Relaxed surfaces of Li2MgNb4O8 (P2/m)

Miller indices refer to the conventional cell with roughly a = 5.0 Å, b = 2.9 Å, c = 10.9 Å, beta = 81.2°. A slab's termination, or an adsorbate's site, needn't be the most stable one. Unless it was free, the lattice is the bulk crystal's, which may come from another functional.

A (001) slab (4 Li, 2 Mg, 8 Nb and 16 O atoms), relaxed in r2SCAN:
30
Lattice="5.0102 0 0 0 5.8199 0 0 0 25.4222" pbc="T T F"
Li 2.518 1.362 7.777
Li 4.971 3.001 7.768
O 1.661 2.867 8.629
O 1.707 0.017 8.711
O 4.141 1.502 8.655
O 4.154 4.344 8.719
Nb 0.835 4.375 9.932
Nb 0.816 1.445 9.955
Nb 3.357 5.81 10.044
Nb 3.338 2.92 10.064
O 4.239 1.451 11.303
O 4.261 4.368 11.297
O 1.572 2.911 11.353
O 1.588 5.818 11.353
Mg 0.784 1.455 12.718
Mg 0.808 4.365 12.704
O 0.02 0.001 14.069
O 2.341 1.458 14.125
O 0.004 2.908 14.069
O 2.363 4.361 14.119
Nb 3.264 0.01 15.358
Nb 3.245 2.9 15.378
Nb 0.757 1.465 15.491
Nb 0.776 4.355 15.467
O 2.449 1.434 16.704
O 4.895 2.927 16.711
O 2.461 4.412 16.768
O 4.941 5.777 16.793
Li 4.084 4.272 17.645
Li 1.631 0.091 17.654

A (001) slab (2 Li, 1 Mg, 4 Nb and 8 O atoms), relaxed in r2SCAN with the first 8 atoms held:
15
Lattice="2.91 0 0 0 5.0102 0 0 0 24.0656" pbc="T T F"
Nb 0 1.663 10.048
Nb 1.455 4.185 10.155
O 1.455 0.861 11.421
O 0 3.323 11.429
Li 0 0 12.711
Li 1.455 2.505 12.711
O 0 1.688 13.993
O 1.455 4.149 14.001
Mg 1.455 4.264 7.368
O 0 3.42 8.743
O 1.455 0.769 8.789
Nb 1.455 0.833 15.327
Nb 0 3.338 15.34
O 0 1.66 16.488
O 1.455 4.171 16.489
